Relaxed point defects in WB3 (R-3m)

Each is one defect in a periodic cell, named by the atoms that it adds and removes. Nearby atoms may have rearranged, and its site needn't be the most stable one. Unless it was free, the lattice is the bulk crystal's, which may come from another functional.

As in place of one B atom (AsB71W24), relaxed in r2SCAN:
96
Lattice="0 0 -9.3782 5.1966 9.0009 0 5.1966 -9.0009 0" pbc="T T T"
B 6.936 -5.969 -9.355
B 4.341 -4.502 -9.373
B 8.653 -3.002 -9.376
B 6.097 -1.51 -9.372
B 9.476 -1.51 -9.364
As 1.789 0.002 -9.377
B 8.643 0.001 -9.377
B 3.477 2.998 -9.365
B 6.929 2.996 -9.376
B 6.054 4.483 -9.371
B 5.948 -7.32 -9.257
B 4.379 1.54 -9.35
W 7.802 -4.485 -7.795
W 5.208 -2.996 -7.815
W 5.24 0.012 -7.778
W 7.79 1.5 -7.808
W 7.793 4.501 -7.811
W 5.178 5.996 -7.813
W 10.316 0.006 -7.733
W 2.639 1.592 -7.733
B 4.328 -4.504 -6.256
B 1.741 -2.993 -6.262
B 3.458 -2.993 -6.264
B 0.864 -1.484 -6.253
B 4.331 -1.485 -6.259
B 4.336 -7.493 -6.234
B 6.053 -7.489 -6.22
B 3.468 -5.984 -6.246
B 6.93 -5.972 -6.221
B 6.069 -4.501 -6.25
B 6.942 -2.996 -6.249
B 8.651 -3 -6.24
B 6.075 -1.491 -6.244
B 9.512 -1.496 -6.233
B 1.724 0.008 -6.232
B 3.476 0.004 -6.243
B 6.924 -0.003 -6.226
B 8.655 -0.006 -6.224
B 4.357 1.51 -6.218
B 6.062 1.509 -6.235
B 3.48 3.034 -6.209
B 6.927 3.018 -6.246
B 4.332 4.502 -6.238
B 6.07 4.498 -6.249
W 5.2 -5.995 -4.683
W 5.201 -3.002 -4.703
W 2.602 -1.501 -4.696
W 7.793 -1.512 -4.684
W 2.602 1.504 -4.681
W 7.793 1.515 -4.692
W 5.201 3.005 -4.673
W 5.2 5.998 -4.694
B 3.48 -3.032 -3.168
B 4.357 -1.507 -3.158
B 6.924 0.005 -3.15
B 8.655 0.009 -3.152
B 6.93 5.975 -3.155
B 6.054 7.492 -3.156
B 4.332 -4.499 -3.139
B 6.07 -4.495 -3.127
B 6.927 -3.015 -3.13
B 6.062 -1.506 -3.141
B 1.724 -0.005 -3.144
B 3.476 -0.001 -3.134
B 0.864 1.487 -3.123
B 4.331 1.488 -3.117
B 6.075 1.494 -3.132
B 9.512 1.499 -3.143
B 1.741 2.996 -3.114
B 3.458 2.996 -3.112
B 6.942 2.999 -3.128
B 8.651 3.003 -3.137
B 4.328 4.507 -3.12
B 6.069 4.504 -3.127
B 3.468 5.987 -3.131
B 4.336 7.496 -3.142
W 5.178 -5.993 -1.564
W 2.605 -4.513 -1.581
W 7.793 -4.498 -1.565
W 2.639 -1.589 -1.643
W 7.791 -1.497 -1.569
W 5.24 -0.009 -1.598
W 10.316 -0.003 -1.643
W 5.208 2.998 -1.561
B 5.948 7.323 -0.119
B 6.054 -4.479 -0.005
B 3.476 -2.995 -0.012
B 6.929 -2.993 0
B 4.379 -1.537 -0.027
B 3.684 0.001 0.001
B 6.942 0.001 0.001
B 6.097 1.513 -0.004
B 9.476 1.513 -0.013
B 8.653 3.005 0
B 4.341 4.505 -0.003
B 6.936 5.973 -0.021
